Relaxed surfaces of Sr7Ge5N4 (P21/m)

Miller indices refer to the conventional cell with roughly a = 9.0 Å, b = 3.9 Å, c = 20.9 Å, beta = 95.2°. A slab's termination, or an adsorbate's site, needn't be the most stable one. Unless it was free, the lattice is the bulk crystal's, which may come from another functional.

A (20-1) slab (30 Ge, 24 N and 42 Sr atoms), relaxed in r2SCAN+rVV10:
96
Lattice="3.9022 0 0 0 42.0142 0 0 0 27.8127" pbc="T T F"
Sr 0.976 18.349 7.724
Sr 0.976 5.949 7.816
Sr 2.927 9.405 7.792
Sr 2.927 21.943 8.216
Sr 2.927 33.715 8.212
N 2.927 16.789 8.589
Ge 2.927 12.661 8.702
Ge 0.976 36.155 8.715
N 2.927 4.478 8.808
Ge 0.976 24.395 8.946
Ge 2.927 0.32 9.021
Sr 2.927 38.734 9.054
N 2.927 7.412 9.154
N 2.927 19.676 9.154
Sr 0.976 15.217 9.343
Ge 0.976 11.318 9.371
Sr 2.927 26.928 9.353
Ge 2.927 30.553 9.424
Sr 0.976 2.922 9.61
N 0.976 34.44 9.603
N 0.976 22.661 9.709
Ge 2.927 17.972 10.024
Ge 0.976 41.189 9.971
Ge 2.927 5.769 10.148
N 0.976 37.384 10.156
Ge 0.976 29.34 10.35
N 0.976 25.533 10.449
Sr 0.976 8.227 10.845
Sr 0.976 20.417 10.828
Sr 0.976 32.513 11.134
Sr 2.927 35.807 11.181
Sr 2.927 23.832 11.35
Sr 2.927 12.187 11.981
Sr 0.976 38.668 12.373
Sr 2.927 0.028 12.498
Ge 0.976 14.735 12.694
Sr 0.976 26.631 12.722
Sr 2.927 29.875 12.858
Ge 0.976 2.614 13.033
Sr 2.927 17.379 13.141
Sr 2.927 5.263 13.272
Ge 2.927 9.047 13.376
Ge 2.927 21.044 13.449
N 2.927 37.027 13.389
N 0.976 13.031 13.529
Ge 2.927 33.161 13.571
N 2.927 24.973 13.653
N 2.927 39.926 13.861
N 0.976 0.979 13.951
Ge 0.976 7.744 14.242
N 0.976 15.932 14.159
N 2.927 27.874 14.283
N 0.976 3.879 14.424
Ge 0.976 19.861 14.364
Ge 0.976 31.858 14.436
Sr 0.976 35.642 14.54
Sr 0.976 23.526 14.672
Ge 2.927 38.291 14.779
Sr 0.976 11.03 14.954
Sr 2.927 14.274 15.091
Ge 2.927 26.17 15.119
Sr 0.976 40.877 15.315
Sr 2.927 2.237 15.44
Sr 0.976 28.718 15.831
Sr 0.976 17.073 16.462
Sr 0.976 5.098 16.631
Sr 2.927 8.392 16.678
Sr 2.927 20.488 16.985
Sr 2.927 32.679 16.968
N 2.927 15.372 17.363
Ge 2.927 11.565 17.463
N 2.927 3.521 17.657
Ge 0.976 35.136 17.665
Ge 0.976 22.933 17.789
Ge 2.927 41.73 17.841
N 2.927 18.244 18.104
N 2.927 6.465 18.21
Sr 2.927 37.983 18.202
Ge 0.976 10.352 18.388
Ge 2.927 29.587 18.442
Sr 0.976 13.977 18.459
Sr 2.927 25.688 18.47
N 0.976 21.229 18.659
N 0.976 33.493 18.659
Sr 0.976 2.171 18.759
Ge 0.976 40.585 18.791
Ge 2.927 16.51 18.866
N 0.976 36.427 19.005
Ge 2.927 4.75 19.098
Ge 0.976 28.244 19.111
N 0.976 24.116 19.223
Sr 0.976 7.19 19.601
Sr 0.976 18.962 19.597
Sr 0.976 31.5 20.021
Sr 2.927 34.956 19.996
Sr 2.927 22.556 20.088

A (001) slab (10 Ge, 8 N and 14 Sr atoms), relaxed in r2SCAN+rVV10:
32
Lattice="3.9022 0 0 0 8.9913 0 0 0 34.3501" pbc="T T F"
Sr 2.927 6.525 7.934
Ge 2.927 3.102 8.038
Sr 0.976 0.75 8.937
Ge 0.976 4.288 8.899
N 2.927 8.126 9.743
Sr 0.976 6.775 11.253
Ge 2.927 0.194 11.353
Sr 2.927 3.425 11.538
N 0.976 4.713 12.704
N 2.927 7.938 12.756
Sr 0.976 0.218 14.014
Ge 0.976 3.456 14.104
Sr 2.927 5.886 14.267
N 0.976 4.505 15.65
Sr 2.927 3.047 16.671
Ge 2.927 8.448 16.663
Ge 0.976 0.543 17.687
Sr 0.976 5.944 17.679
N 2.927 4.486 18.7
Sr 0.976 3.105 20.084
Ge 2.927 5.535 20.246
Sr 2.927 8.773 20.336
N 0.976 1.053 21.594
N 2.927 4.278 21.646
Sr 0.976 5.566 22.812
Ge 0.976 8.797 22.997
Sr 2.927 2.216 23.098
N 0.976 0.866 24.607
Sr 2.927 8.241 25.413
Ge 2.927 4.703 25.451
Ge 0.976 5.89 26.312
Sr 0.976 2.466 26.416

A (10-2) slab (20 Ge, 16 N and 28 Sr atoms), relaxed in r2SCAN+rVV10 with the first 23 atoms held:
64
Lattice="3.9022 0 0 0 26.3267 0 0 0 29.1074" pbc="T T F"
Sr 0.976 22.3 12.214
N 0.976 24.786 12.31
Ge 0.976 0.324 12.448
Sr 2.927 18.474 12.829
Sr 2.927 14.794 13.071
N 0.976 16.717 13.063
Sr 0.976 6.246 13.466
Ge 2.927 11.286 13.738
Ge 0.976 9.729 13.823
Sr 2.927 2.438 14.031
N 0.976 0.647 14.288
Sr 2.927 25.039 14.265
Ge 2.927 21.572 14.82
Ge 0.976 20.099 15.055
N 2.927 14.697 15.587
Sr 0.976 16.632 15.61
Sr 0.976 12.906 15.844
Ge 0.976 4.059 16.136
Ge 2.927 5.615 16.052
Sr 2.927 9.099 16.409
Sr 0.976 0.55 16.804
N 2.927 24.954 16.812
Sr 0.976 23.197 17.046
Ge 2.927 0.478 7.833
Ge 0.976 25.367 7.945
N 2.927 20.114 8.514
Sr 0.976 22.074 8.505
Sr 0.976 18.553 8.69
Ge 0.976 9.566 9.033
Ge 2.927 11.064 8.984
Sr 2.927 14.506 9.409
Sr 0.976 2.444 9.571
N 2.927 4.182 9.715
Sr 0.976 6.014 9.652
Ge 2.927 20.486 10.354
N 2.927 22.353 10.423
Sr 2.927 24.836 10.554
N 0.976 14.469 11.058
Ge 0.976 16.384 11.192
Sr 0.976 12.01 11.325
Ge 2.927 4.477 11.542
Sr 2.927 8.778 11.458
N 2.927 6.364 11.667
Ge 2.927 15.01 17.439
N 2.927 16.899 17.571
Sr 2.927 19.395 17.642
N 0.976 8.975 18.239
Ge 0.976 10.859 18.298
Sr 0.976 6.555 18.413
Sr 2.927 3.333 18.553
Ge 2.927 25.288 18.68
N 2.927 0.872 18.821
Sr 0.976 16.831 19.251
N 0.976 19.274 19.501
Ge 0.976 21.171 19.502
Sr 2.927 12.813 19.944
N 0.976 11.228 20.147
Sr 2.927 9.317 20.183
Sr 0.976 0.838 20.475
Ge 2.927 5.789 20.846
Ge 0.976 4.289 20.893
Sr 2.927 23.152 21.16
Sr 2.927 19.69 21.338
N 0.976 21.564 21.349

A (103) slab (20 Ge, 16 N and 28 Sr atoms), relaxed in r2SCAN+rVV10 with the first 23 atoms held:
64
Lattice="3.9022 0 0 0 35.6163 0 0 0 25.1074" pbc="T T F"
Ge 2.927 9.128 11.006
Ge 0.976 34.02 11.146
Ge 2.927 24.615 11.208
Ge 0.976 13.887 11.268
Sr 2.927 4.782 11.37
N 2.927 7.299 11.388
Ge 0.976 29.222 11.478
Sr 2.927 20.231 11.618
N 2.927 22.779 11.623
Sr 2.927 1.008 11.694
N 0.976 2.82 11.748
Sr 2.927 16.514 11.913
N 0.976 18.285 11.933
Sr 2.927 31.689 12.145
Sr 2.927 11.713 12.963
Sr 0.976 7.613 13.169
Sr 2.927 27.169 13.165
Sr 0.976 23.068 13.371
Sr 0.976 3.093 14.189
N 2.927 16.497 14.401
Sr 0.976 18.267 14.421
N 2.927 31.961 14.586
Sr 0.976 33.773 14.639
Sr 2.927 4.081 7.791
Sr 2.927 19.546 8.017
Sr 0.976 0.192 8.161
Sr 0.976 15.596 8.351
Sr 0.976 31.344 8.929
N 2.927 9.24 9.142
Sr 0.976 10.897 9.135
N 0.976 4.677 9.344
N 2.927 24.699 9.348
Sr 0.976 26.368 9.318
Sr 0.976 7.306 9.441
N 0.976 20.151 9.527
Ge 2.927 33.819 9.557
Sr 0.976 22.767 9.664
Ge 2.927 13.55 9.777
Ge 0.976 2.822 9.877
Ge 2.927 29.023 9.937
Ge 0.976 18.289 10.073
N 0.976 11.884 14.678
Sr 0.976 14.403 14.666
Ge 2.927 5.545 14.915
N 0.976 27.356 14.905
Sr 0.976 29.857 14.912
Ge 2.927 20.91 14.997
Ge 0.976 10.086 15.098
Ge 2.927 0.795 15.153
Ge 0.976 25.564 15.339
N 2.927 14.339 16.291
Ge 2.927 16.137 16.253
Ge 0.976 21.361 16.402
Ge 0.976 5.631 16.472
N 2.927 29.844 16.516
Ge 2.927 31.642 16.472
Ge 0.976 0.924 16.685
Sr 2.927 11.974 16.72
N 0.976 9.959 16.943
Sr 2.927 27.463 16.95
Sr 2.927 8.312 17.035
N 0.976 25.466 17.186
Sr 2.927 23.809 17.301
Sr 2.927 3.275 17.486
